Relaxed structures: R-3c Cr2O3(01-12) on Pnma YScO3(110)

2 cells of Cr2O3(01-12) on 1 of YScO3(110), with [01-1-1] along [001]; the film is strained by +1.0% and −1.5% in the plane and −0.1% along its normal. The learned potential PET-MAD placed the film on the substrate, for up to three pairs of terminations. DFT then relaxed up to 6 Å on each side of the interface, with the rest of the substrate held and the rest of the film rigid, and the same atoms of each slab alone.

The interface (40 Cr, 108 O, 16 Sc and 16 Y atoms), relaxed in r2SCAN+rVV10:
180
Lattice="5.4169 0 0 0 9.7409 0 0 0 50.4" pbc="T T F"
Y 5.351 0.507 7.113
O 0.87 8.279 7.2
O 3.27 0.289 7.28
O 4.695 2.626 7.614
Sc 2.883 2.087 8.281
Sc 0.089 6.872 8.311
O 1.099 0.922 8.87
Y 2.494 8.783 8.988
O 2.053 3.748 9.066
O 4.571 5.413 9.394
O 1.664 6.723 9.446
O 4.662 8.279 9.507
Y 5.416 3.352 9.599
O 3.737 1.365 9.938
Sc 2.766 5.18 10.368
Sc 0 0.304 10.585
O 1.646 8.969 11.086
O 0.691 2.084 11.41
Y 0.113 6.918 11.371
O 3.753 3.736 11.589
O 1.099 4.944 11.699
O 3.413 6.603 11.894
Y 2.809 1.744 11.96
O 4.366 9.477 12.232
Sc 0 3.511 12.789
Sc 2.708 8.382 12.789
O 1.025 7.305 13.369
O 2.006 0.429 13.682
Y 2.606 5.322 13.651
O 4.392 2.051 13.899
O 1.683 3.296 13.993
Y 5.314 0.025 14.24
O 4.715 4.917 14.21
O 3.734 7.782 14.522
Sc 2.708 1.835 15.103
Sc 0 6.705 15.103
O 1.683 5.629 15.683
Y 0.102 3.646 15.965
O 0.702 8.494 15.996
O 3.734 0.374 16.213
O 1.025 1.619 16.307
O 3.41 3.241 16.524
Y 2.811 8.089 16.554
O 4.392 6.106 16.837
Sc 0 0.159 17.417
Sc 2.708 5.029 17.417
O 1.025 3.952 17.997
Y 2.606 1.969 18.279
O 2.006 6.817 18.31
O 4.392 8.439 18.527
O 1.683 9.684 18.621
O 4.715 1.565 18.838
Y 5.314 6.413 18.868
O 3.734 4.43 19.151
Sc 0 3.353 19.731
Sc 2.708 8.223 19.731
O 1.615 2.199 20.312
Y 0.147 0.263 20.604
O 0.712 5.125 20.649
O 3.798 6.818 20.881
O 1.055 8.014 20.941
O 3.434 9.664 21.038
Y 2.832 4.814 21.258
O 4.344 2.853 21.428
Sc 2.76 1.682 21.897
Sc 0.078 6.533 22.155
O 1.26 0.527 22.802
Y 2.77 8.331 22.814
O 2.001 3.379 23.08
O 1.889 6.256 23.064
O 4.347 5.1 23.166
O 4.018 1.023 23.461
Y 5.218 3.091 23.491
O 4.865 7.98 23.461
Sc 2.795 5.099 24.439
Sc 0.097 9.574 24.387
O 2.39 8.806 24.88
Y 2.545 1.514 24.972
O 0.427 1.844 25.176
O 3.523 3.404 25.241
O 1.127 4.735 26.38
O 3.697 5.665 26.423
O 3.719 0.695 26.608
O 0.856 9.538 26.575
Cr 2.682 8.789 26.804
Cr 0.088 6.281 26.932
Cr 0.08 1.485 27.01
Cr 2.925 3.978 26.982
O 1.64 7.26 27.545
O 4.363 7.86 27.503
O 1.758 2.402 27.57
O 4.43 3.008 27.726
Cr 3.253 6.392 28.249
Cr 0.628 3.93 28.262
Cr 0.513 8.767 28.323
Cr 3.282 1.45 28.387
O 2.385 4.714 28.747
O 5.091 5.611 28.683
O 2.359 9.498 28.72
O 5.082 0.707 28.812
O 0.591 3.183 30.099
O 3.282 7.097 30.103
O 0.574 8.022 30.141
O 3.273 2.239 30.161
Cr 2.399 3.94 30.543
Cr 5.101 6.354 30.533
Cr 2.402 8.791 30.529
Cr 5.112 1.493 30.564
O 1.272 0.562 31.24
O 3.987 4.846 31.248
O 1.263 5.442 31.244
O 3.982 9.716 31.256
Cr 2.829 1.471 31.944
Cr 2.829 6.341 31.944
Cr 0.141 3.903 31.96
Cr 0.141 8.773 31.96
O 2.031 3.218 32.35
O 2.031 8.088 32.35
O 4.732 2.262 32.356
O 4.732 7.132 32.356
O 2.935 0.8 33.748
O 2.935 5.67 33.748
O 0.219 4.714 33.755
O 0.219 9.584 33.755
Cr 2.107 4.03 34.145
Cr 2.107 8.901 34.145
Cr 4.836 1.589 34.161
Cr 4.836 6.46 34.161
O 0.936 2.477 34.869
O 3.612 3.018 34.856
O 0.936 7.347 34.869
O 3.612 7.889 34.856
Cr 2.441 1.468 35.582
Cr 5.128 3.906 35.565
Cr 2.441 6.338 35.582
Cr 5.128 8.777 35.565
O 4.331 0.782 35.971
O 1.615 4.697 35.977
O 4.331 5.653 35.971
O 1.615 9.568 35.977
O 2.519 2.279 37.376
O 5.235 3.235 37.37
O 2.519 7.149 37.376
O 5.235 8.106 37.37
Cr 4.407 1.595 37.766
Cr 1.719 4.025 37.783
Cr 4.407 6.466 37.766
Cr 1.719 8.895 37.783
O 3.236 0.042 38.49
O 0.495 0.583 38.478
O 3.236 4.912 38.49
O 0.495 5.454 38.478
Cr 2.014 1.544 39.234
Cr 4.736 4.003 39.249
Cr 2.014 6.415 39.234
Cr 4.736 8.873 39.249
O 3.943 2.307 39.631
O 1.229 3.233 39.632
O 3.943 7.177 39.631
O 1.229 8.104 39.632
O 2.155 0.794 40.974
O 4.869 4.752 40.986
O 2.155 5.665 40.974
O 4.869 9.623 40.986
Cr 4.091 1.593 41.415
Cr 1.385 3.951 41.417
Cr 4.091 6.463 41.415
Cr 1.385 8.822 41.417
O 0.187 2.503 42.236
O 2.896 3.039 42.232
O 0.187 7.374 42.236
O 2.896 7.91 42.232
Cr 1.737 1.41 42.801
Cr 4.448 4.134 42.804
Cr 1.737 6.281 42.801
Cr 4.448 9.005 42.804
O 3.521 0.815 43.217
O 0.816 4.728 43.221
O 3.521 5.685 43.217
O 0.816 9.598 43.221

The strained slab of R-3c Cr2O3(01-12) alone (40 Cr and 60 O atoms), relaxed in r2SCAN+rVV10:
100
Lattice="5.4169 0 0 0 9.7409 0 0 0 30.24" pbc="T T F"
O 3.735 0.7 6.806
O 1.025 4.655 6.807
O 3.735 5.57 6.806
O 1.025 9.526 6.807
Cr 0.087 1.355 7.264
Cr 2.796 3.999 7.259
Cr 0.087 6.226 7.264
Cr 2.796 8.87 7.259
O 1.687 2.382 7.828
O 4.396 2.974 7.829
O 1.687 7.252 7.828
O 4.396 7.844 7.829
Cr 3.268 1.482 8.546
Cr 0.56 3.874 8.548
Cr 3.268 6.352 8.546
Cr 0.56 8.744 8.548
O 5.087 0.7 9.016
O 2.381 4.655 9.008
O 5.087 5.57 9.016
O 2.381 9.525 9.008
O 3.283 2.212 10.393
O 0.58 3.136 10.394
O 3.283 7.082 10.393
O 0.58 8.007 10.394
Cr 5.105 1.466 10.812
Cr 2.402 3.893 10.806
Cr 5.105 6.336 10.812
Cr 2.402 8.764 10.806
O 1.267 0.538 11.504
O 3.981 4.82 11.516
O 1.267 5.409 11.504
O 3.981 9.69 11.516
Cr 2.826 1.445 12.206
Cr 0.138 3.877 12.222
Cr 2.826 6.315 12.206
Cr 0.138 8.747 12.222
O 4.729 2.236 12.618
O 2.028 3.192 12.611
O 4.729 7.106 12.618
O 2.028 8.062 12.611
O 2.932 0.774 14.01
O 0.216 4.688 14.017
O 2.932 5.644 14.01
O 0.216 9.558 14.017
Cr 4.833 1.563 14.423
Cr 2.104 4.004 14.406
Cr 4.833 6.434 14.423
Cr 2.104 8.875 14.406
O 0.933 2.451 15.13
O 3.609 2.992 15.118
O 0.933 7.321 15.13
O 3.609 7.863 15.118
Cr 2.438 1.442 15.843
Cr 5.125 3.88 15.827
Cr 2.438 6.312 15.843
Cr 5.125 8.751 15.827
O 4.328 0.757 16.232
O 1.612 4.671 16.239
O 4.328 5.627 16.232
O 1.612 9.542 16.239
O 2.516 2.253 17.638
O 5.232 3.209 17.631
O 2.516 7.123 17.638
O 5.232 8.08 17.631
Cr 4.404 1.569 18.028
Cr 1.716 3.999 18.044
Cr 4.404 6.44 18.028
Cr 1.716 8.869 18.044
O 0.492 0.557 18.739
O 0.492 5.428 18.739
O 3.233 0.016 18.752
O 3.233 4.886 18.752
Cr 2.011 1.518 19.496
Cr 4.733 3.977 19.51
Cr 2.011 6.388 19.496
Cr 4.733 8.847 19.51
O 3.94 2.281 19.893
O 1.226 3.207 19.894
O 3.94 7.151 19.893
O 1.226 8.078 19.894
O 2.152 0.768 21.236
O 4.866 4.726 21.247
O 2.152 5.639 21.236
O 4.866 9.597 21.247
Cr 4.088 1.567 21.677
Cr 1.382 3.925 21.679
Cr 4.088 6.437 21.677
Cr 1.382 8.796 21.679
O 0.184 2.477 22.497
O 2.893 3.013 22.494
O 0.184 7.348 22.497
O 2.893 7.884 22.494
Cr 1.734 1.384 23.062
Cr 4.445 4.108 23.066
Cr 1.734 6.255 23.062
Cr 4.445 8.979 23.066
O 3.518 0.789 23.478
O 0.813 4.702 23.482
O 3.518 5.659 23.478
O 0.813 9.572 23.482

The interface (40 Cr, 108 O, 16 Sc and 16 Y atoms), relaxed in r2SCAN+rVV10:
180
Lattice="5.4169 0 0 0 9.7409 0 0 0 50.4" pbc="T T F"
O 0.704 5.636 7.017
O 3.444 7.277 7.549
Y 2.659 5.24 7.583
O 3.901 3.228 7.727
Sc 5.254 6.801 8.267
Sc 2.573 2.067 8.546
O 1.339 0.5 8.766
O 1.793 3.787 9.236
Y 2.679 8.495 9.248
O 4.268 5.472 9.5
O 1.553 6.61 9.601
Y 5.088 3.46 9.662
O 4.783 8.318 9.763
O 3.813 1.438 9.969
Sc 0.12 0.326 10.525
Sc 2.597 5.182 10.699
O 1.699 8.982 11.26
O 0.749 2.133 11.416
Y 0.076 7.031 11.494
O 3.719 3.709 11.706
O 1.009 5.007 11.936
O 3.377 6.596 12.043
Y 2.847 1.656 12.077
O 4.395 9.485 12.326
Sc 0 3.511 12.935
Sc 2.708 8.382 12.935
O 1.025 7.305 13.515
O 2.006 0.429 13.828
Y 2.606 5.322 13.797
O 4.392 2.051 14.045
O 1.683 3.296 14.139
Y 5.314 0.025 14.386
O 4.715 4.917 14.356
O 3.734 7.782 14.668
Sc 2.708 1.835 15.249
Sc 0 6.705 15.249
O 1.683 5.629 15.829
Y 0.102 3.646 16.111
O 0.702 8.494 16.142
O 3.734 0.374 16.359
O 1.025 1.619 16.453
O 3.41 3.241 16.67
Y 2.811 8.089 16.7
O 4.392 6.106 16.983
Sc 0 0.159 17.563
Sc 2.708 5.029 17.563
O 1.025 3.952 18.143
Y 2.606 1.969 18.425
O 2.006 6.817 18.456
O 4.392 8.439 18.673
O 1.683 9.684 18.767
O 4.715 1.565 18.984
Y 5.314 6.413 19.014
O 3.734 4.43 19.297
Sc 0 3.353 19.877
Sc 2.708 8.223 19.877
O 1.664 2.26 20.522
Y 0.102 0.337 20.796
O 0.663 5.128 20.789
O 3.726 6.727 20.89
O 1.002 8.032 21.057
Y 2.789 4.729 21.291
O 3.395 9.622 21.428
O 4.388 2.694 21.509
Sc 5.346 6.634 22.079
Sc 2.792 1.665 22.308
O 1.044 0.734 22.984
O 2.179 3.516 23.012
O 4.348 5.142 23.306
O 1.559 6.227 23.332
Y 0.047 3.137 23.395
O 4.7 8.141 23.419
Y 2.492 8.211 23.402
O 3.956 1.607 24.15
Sc 5.226 0.071 24.483
Sc 2.666 4.912 24.569
Y 5.409 6.469 25.084
O 0.902 4.021 25.16
O 3.285 6.891 25.185
O 1.102 8.433 25.227
O 1.493 0.953 26.527
O 4.136 4.873 26.489
O 4.3 9.714 26.477
O 1.456 5.814 26.694
Cr 3.299 1.589 26.896
Cr 0.578 4.112 26.997
Cr 0.723 9.026 27.027
Cr 3.221 6.543 27.053
O 4.875 2.576 27.587
O 2.203 3.178 27.591
O 4.935 7.437 27.591
O 2.216 8.067 27.774
Cr 1.068 1.689 28.311
Cr 3.762 4.096 28.344
Cr 3.837 8.986 28.327
Cr 1.057 6.541 28.458
O 2.918 0.943 28.714
O 0.193 0.012 28.808
O 0.141 4.85 28.817
O 2.873 5.763 28.852
O 1.08 2.431 30.165
O 3.78 3.37 30.17
O 1.074 7.32 30.227
O 3.796 8.25 30.161
Cr 2.902 1.684 30.568
Cr 0.188 4.111 30.604
Cr 2.911 6.551 30.612
Cr 0.188 9.007 30.608
O 1.777 0.175 31.288
O 4.478 0.768 31.307
O 1.767 5.04 31.305
O 4.486 5.628 31.315
Cr 0.641 1.703 32.016
Cr 3.329 4.135 32
Cr 0.641 6.573 32.016
Cr 3.329 9.005 32
O 2.531 2.388 32.406
O 5.232 3.344 32.412
O 2.531 7.258 32.406
O 5.232 8.214 32.412
O 0.719 0.892 33.811
O 3.436 4.806 33.804
O 0.719 5.762 33.811
O 3.436 9.676 33.804
Cr 2.607 1.575 34.201
Cr 5.336 4.016 34.217
Cr 2.607 6.446 34.201
Cr 5.336 8.886 34.217
O 4.112 2.587 34.912
O 1.437 3.129 34.925
O 4.112 7.458 34.912
O 1.437 7.999 34.925
Cr 0.212 1.699 35.621
Cr 2.941 4.138 35.638
Cr 0.212 6.57 35.621
Cr 2.941 9.008 35.638
O 2.115 0.908 36.033
O 4.831 4.823 36.027
O 2.115 5.779 36.033
O 4.831 9.693 36.027
O 0.319 2.37 37.426
O 3.019 3.327 37.432
O 0.319 7.241 37.426
O 3.019 8.197 37.432
Cr 2.219 1.581 37.838
Cr 4.907 4.01 37.822
Cr 2.219 6.451 37.838
Cr 4.907 8.881 37.822
O 0.995 0.152 38.534
O 3.737 0.693 38.546
O 0.995 5.022 38.534
O 3.737 5.564 38.546
Cr 5.237 1.603 39.305
Cr 2.515 4.061 39.29
Cr 5.237 6.473 39.305
Cr 2.515 8.932 39.29
O 1.729 2.372 39.688
O 4.443 3.299 39.687
O 1.729 7.243 39.688
O 4.443 8.169 39.687
O 5.37 0.854 41.041
O 2.656 4.811 41.03
O 5.37 5.724 41.041
O 2.656 9.682 41.03
Cr 1.886 1.654 41.473
Cr 4.591 4.013 41.471
Cr 1.886 6.525 41.473
Cr 4.591 8.883 41.471
O 3.397 2.566 42.288
O 0.688 3.102 42.292
O 3.397 7.437 42.288
O 0.688 7.973 42.292
Cr 4.949 1.472 42.86
Cr 2.238 4.195 42.857
Cr 4.949 6.342 42.86
Cr 2.238 9.066 42.857
O 1.317 0.878 43.276
O 4.021 4.791 43.273
O 1.317 5.748 43.276
O 4.021 9.661 43.273
